Relaxed surfaces of BaTa2O6 (P-31m)

Miller indices refer to the conventional cell with roughly a = 5.4 Å, c = 5.8 Å. A slab's termination, or an adsorbate's site, needn't be the most stable one. Unless it was free, the lattice is the bulk crystal's, which may come from another functional.

A (10-11) slab (3 Ba, 18 O and 6 Ta atoms), relaxed in r2SCAN:
27
Lattice="5.3512 0 0 2.6756 7.3324 0 0 0 25.1604" pbc="T T F"
O 3.225 2.952 7.822
O 4.248 0.208 7.959
Ta 2.813 1.398 8.628
O 4.355 6.925 8.576
Ba 5.24 4.313 9.044
O 1.056 1.906 9.344
Ta 0.086 0.13 9.447
O 2.143 5.689 10.047
O 3.837 1.4 10.181
O 0.608 0.104 11.428
O 4.29 4.563 11.504
Ta 2.674 5.689 12.003
O 1.615 3.962 12.262
Ba 2.676 1.474 12.58
O 6.412 6.319 12.898
Ta 5.353 4.592 13.157
O 4.743 2.845 13.732
O 3.737 5.718 13.656
O 1.514 1.549 14.979
O 5.884 4.593 15.113
Ta 5.265 2.819 15.713
O 4.295 1.043 15.816
Ba 2.786 5.968 16.116
Ta 2.538 1.551 16.533
O 3.672 3.356 16.584
O 1.103 2.741 17.201
O 4.802 7.329 17.338

A (11-22) slab (6 Ba, 36 O and 12 Ta atoms), relaxed in r2SCAN:
54
Lattice="7.8053 0 0 0 9.2685 0 0 0 26.2538" pbc="T T F"
O 4.294 0 7.479
O 2.248 2.454 8.13
O 2.248 6.814 8.13
O 5.358 2.577 8.314
O 5.358 6.692 8.314
Ba 0.34 0 8.592
Ta 3.72 1.528 8.576
Ta 3.72 7.741 8.576
O 2.758 0 9.445
O 7.005 4.634 9.827
Ta 5.795 3.093 10.132
Ba 1.886 4.634 10.057
Ta 5.795 6.175 10.132
O 7.293 1.789 10.204
O 7.293 7.479 10.204
O 4.159 1.961 10.417
O 4.576 4.634 10.404
O 4.159 7.308 10.417
O 0.906 0 11.793
O 1.289 2.816 12.14
O 6.076 2.846 12.11
O 6.076 6.422 12.11
O 1.289 6.453 12.14
Ba 3.587 0 12.178
Ta 7.528 1.546 12.207
Ta 7.528 7.723 12.207
O 6.324 0 12.533
O 2.847 4.634 13.721
Ta 1.643 3.088 14.047
Ta 1.643 6.18 14.047
O 0.077 1.819 14.114
O 3.096 1.788 14.144
Ba 5.585 4.634 14.076
O 0.077 7.45 14.114
O 3.096 7.48 14.144
O 0.46 4.634 14.461
O 4.596 0 15.85
O 5.013 2.674 15.837
O 5.013 6.595 15.837
O 1.878 2.845 16.05
O 1.878 6.424 16.05
Ta 3.377 1.541 16.122
Ta 3.377 7.727 16.122
Ba 7.286 0 16.196
O 2.167 0 16.426
O 6.414 4.634 16.809
Ta 5.452 3.107 17.678
Ba 1.026 4.634 17.662
Ta 5.452 6.162 17.678
O 3.813 2.058 17.94
O 3.813 7.211 17.94
O 6.924 2.18 18.124
O 6.924 7.088 18.124
O 4.877 4.634 18.774

A (0001) slab (6 Ba, 36 O and 12 Ta atoms), relaxed in r2SCAN:
54
Lattice="5.3512 0 0 0 9.2685 0 0 0 32.8467" pbc="T T F"
Ba 0.101 0 8.396
O 2.212 0 9.625
O 4.287 1.77 9.645
O 1.535 2.601 9.555
O 4.823 4.634 9.571
O 1.535 6.668 9.555
O 4.287 7.499 9.645
Ta 0.013 3.12 10.648
Ta 0.013 6.148 10.648
Ta 2.651 1.573 10.818
Ta 2.651 7.695 10.818
O 3.732 2.862 11.806
O 0.637 4.634 11.778
O 3.732 6.406 11.806
O 3.173 0 11.917
O 1.054 1.883 11.904
O 1.054 7.385 11.904
Ba 0.031 0 13.598
Ba 2.641 4.634 13.567
O 2.112 0 15.318
O 4.293 1.823 15.308
O 1.62 2.795 15.303
O 4.794 4.634 15.291
O 1.62 6.473 15.303
O 4.293 7.446 15.308
Ta 2.676 1.545 16.436
Ta 0 3.089 16.411
Ta 0 6.179 16.411
Ta 2.676 7.724 16.436
O 1.056 1.839 17.544
O 3.733 2.811 17.539
O 0.564 4.634 17.529
O 3.733 6.457 17.539
O 1.056 7.43 17.544
O 3.233 0 17.556
Ba 2.645 4.634 19.249
Ba 0.034 0 19.279
O 1.622 2.751 20.942
O 4.853 4.634 20.93
O 1.622 6.517 20.942
O 4.295 1.772 21.041
O 4.295 7.496 21.041
O 2.038 0 21.068
Ta 0.025 3.061 22.029
Ta 0.025 6.207 22.029
Ta 2.663 1.514 22.199
Ta 2.663 7.755 22.199
O 3.739 2.864 23.201
O 0.463 4.634 23.222
O 3.739 6.404 23.201
O 3.203 0 23.276
O 1.14 2.034 23.292
O 1.14 7.235 23.292
Ba 2.575 4.634 24.451

A (10-12) slab (10 Ba, 60 O and 20 Ta atoms), relaxed in r2SCAN:
90
Lattice="10.7023 0 0 0 10.8716 0 0 0 27.9108" pbc="T T F"
Ba 10.645 0.661 8.123
O 1.438 3.196 8.147
O 6.86 3.624 8.082
O 4.187 2.865 8.295
O 9.587 2.915 8.319
O 5.359 6.11 8.83
O 0.755 5.958 8.852
Ta 5.307 4.32 9.082
O 7.741 1.076 9.221
Ta 0.159 4.299 9.193
O 2.126 0.859 9.374
Ta 2.751 2.749 9.516
Ta 8.021 3.002 9.461
O 9.119 4.61 10.039
O 3.691 4.374 10.222
Ba 2.903 6.946 10.25
O 9.717 10.336 10.191
O 4.257 9.886 10.328
O 6.47 3.912 10.537
Ba 7.66 6.801 10.493
O 1.139 3.584 10.631
O 1.6 9.305 10.748
O 7.096 9.396 10.782
Ta 8.045 0.298 11.014
Ta 2.78 0.059 11.12
O 3.484 1.869 11.175
O 8.501 2.201 11.281
O 9.997 7.866 11.731
O 5.03 7.681 11.777
Ta 5.444 9.623 11.84
Ta 0.013 9.711 11.799
O 6.403 0.51 12.081
O 1.172 0.437 12.201
O 1.619 6.343 12.648
O 9.159 10.735 12.586
O 3.833 10.459 12.719
Ba 5.38 2.931 12.828
Ba 10.552 2.802 12.916
O 6.992 6.163 12.865
O 4.317 5.406 13.322
O 9.672 5.404 13.302
Ta 10.648 7.127 13.471
O 0.484 9.032 13.608
Ta 5.395 7.097 13.685
O 6 8.962 13.678
O 2.026 3.898 14.233
Ta 2.631 5.764 14.225
O 7.543 3.828 14.303
Ta 8.081 5.734 14.439
O 3.71 7.454 14.589
O 9.057 7.456 14.608
O 1.035 6.697 15.046
Ba 8.177 10.059 14.995
Ba 2.647 9.929 15.083
O 4.193 2.401 15.191
O 9.57 2.126 15.325
O 6.408 6.518 15.262
O 6.855 1.552 15.709
O 1.623 1.479 15.829
Ta 8.013 3.149 16.112
Ta 2.583 3.238 16.071
O 2.997 5.18 16.133
O 8.732 4.995 16.18
O 10.228 10.659 16.63
O 4.543 0.12 16.736
Ta 5.246 1.93 16.791
Ta 10.684 1.691 16.897
O 0.931 3.464 17.128
O 6.427 3.556 17.163
O 6.888 9.277 17.28
Ba 0.367 6.06 17.418
O 1.557 8.949 17.374
O 3.769 2.975 17.583
O 9.012 2.525 17.72
Ba 5.124 5.914 17.661
O 4.336 8.487 17.689
O 9.61 8.25 17.872
Ta 0.005 9.859 18.45
Ta 5.276 10.112 18.395
O 5.901 1.13 18.537
O 0.286 0.913 18.69
Ta 7.868 8.562 18.718
Ta 2.72 8.541 18.829
O 2.668 6.751 19.08
O 7.272 6.902 19.059
O 9.142 9.946 19.591
O 3.84 9.995 19.616
Ba 8.084 1.327 19.788
O 1.167 9.237 19.829
O 6.589 9.665 19.764
